Relaxed structures: NaTa0.5Nb0.5O3/KTa0.5Nb0.5O3 on SrTiO3(001)

Each layer is strained to the substrate's lattice, and an alloy is one ordered cell. In a superlattice, the layers' middles were held while the interfaces relaxed.

Bulk NaTa0.5Nb0.5O3, strained in its (001) plane, started from a⁻a⁻c⁻ tilts (NaTa0.5Nb0.5O3), relaxed in r2SCAN:
{"group": "P-1", "cell": {"a": 5.493, "b": 5.493, "c": 5.497, "alpha": 90.6, "beta": 119.65, "gamma": 119.63}, "sites": [["Na", "2i", 0.4895, 0.7395, 0.2501], ["Nb", "1g", 0, 0.5, 0.5], ["O", "2i", 0.0064, 0.7116, 0.2113], ["O", "2i", 0.0798, 0.8299, 0.7501], ["O", "2i", 0.4997, 0.2947, 0.2885], ["Ta", "1a", 0, 0, 0]]}

A superlattice of the two layers (11 K, 13 Na, 12 Nb, 72 O and 12 Ta atoms), relaxed in r2SCAN:
120
Lattice="5.524 0 0 0 5.524 0 0 0 47.3737" pbc="T T T"
Ta 0.023 0.002 0.014
Nb 2.808 2.753 0.012
O 4 1.243 0.105
O 4.254 4.023 0.115
O 0.069 0.001 2.019
K 0.007 2.747 2.04
O 2.695 2.754 2.036
K 2.774 5.501 2.043
O 4.148 1.376 4.016
Ta 2.767 2.754 4.034
O 4.138 4.144 4.014
Nb 0.014 5.517 4.039
O 1.386 1.367 4.066
O 1.371 4.128 4.062
K 0.001 2.758 6.048
O 2.773 2.759 6.043
K 2.766 5.52 6.048
O 5.514 5.52 6.052
Ta 0 0 8.055
O 1.382 1.383 8.055
O 4.141 1.381 8.055
Nb 2.762 2.762 8.055
O 1.383 4.143 8.055
O 4.143 4.141 8.055
O 0 0 10.063
K 2.762 0 10.069
K 0 2.762 10.069
O 2.762 2.762 10.075
Nb 0 0 12.083
O 1.38 1.381 12.083
O 4.144 1.379 12.083
Ta 2.762 2.762 12.083
O 1.381 4.145 12.083
O 4.145 4.143 12.083
O 0 0 14.102
K 2.762 0 14.096
K 0 2.762 14.096
O 2.762 2.762 14.09
Ta 5.521 0.002 16.104
O 1.383 1.38 16.097
O 4.142 1.381 16.118
Nb 2.754 2.765 16.103
O 1.384 4.143 16.091
O 4.145 4.138 16.115
K 2.758 0.002 18.114
O 2.723 2.767 18.119
K 5.518 2.766 18.11
O 0.033 5.515 18.108
Nb 5.498 0.007 20.122
O 4.18 1.412 20.051
Ta 2.75 2.764 20.122
O 4.132 4.16 20.092
O 1.426 1.338 20.189
O 1.386 4.145 20.201
Na 2.784 0.018 22.071
O 5.355 0.023 22.116
O 2.875 2.711 22.106
K 0.002 2.775 22.088
O 1.628 4.385 23.873
O 1.22 1.577 24.023
Nb 2.747 2.723 24.099
Ta 0.03 5.474 24.094
O 3.999 1.234 24.268
O 4.352 3.978 24.283
O 0.33 0.006 26.044
Na 0.013 2.693 26.027
O 2.461 2.872 26.043
Na 2.756 5.45 25.987
O 3.933 1.159 27.704
O 4.382 3.908 27.756
Nb 5.496 0.089 27.981
Ta 2.783 2.858 27.991
O 1.19 1.569 28.215
O 1.601 4.334 28.264
Na 2.728 0.173 29.917
O 3.147 2.659 29.92
Na 0.034 2.931 29.903
O 5.144 5.456 29.918
O 1.199 1.559 31.577
O 1.561 4.323 31.577
Ta 0 0 31.852
Nb 2.762 2.762 31.852
O 3.964 1.201 32.128
O 4.325 3.965 32.128
O 0.384 0.068 33.792
Na 5.499 2.64 33.792
O 2.378 2.83 33.793
Na 2.787 5.402 33.793
O 3.961 1.203 35.457
O 4.323 3.963 35.457
Nb 0 0 35.733
Ta 2.762 2.762 35.733
O 1.202 1.561 36.008
O 1.563 4.321 36.008
Na 2.737 0.122 37.673
O 3.146 2.694 37.672
Na 0.025 2.884 37.673
O 5.14 5.456 37.673
O 1.191 1.555 39.339
O 1.568 4.318 39.335
Ta 5.51 0.061 39.607
Nb 2.776 2.826 39.605
O 3.941 1.17 39.883
O 4.348 3.934 39.877
O 0.364 0.072 41.547
O 2.398 2.852 41.547
Na 5.507 2.621 41.57
Na 2.782 5.39 41.568
O 3.925 1.192 43.254
O 4.352 3.956 43.259
Ta 2.738 2.676 43.479
Nb 0.035 5.436 43.486
O 1.141 1.634 43.713
O 1.618 4.392 43.719
O 3.03 2.741 45.431
O 5.252 5.491 45.436
Na 2.817 0.003 45.471
Na 5.506 2.783 45.468
O 1.236 1.518 47.24
O 1.495 4.262 47.244
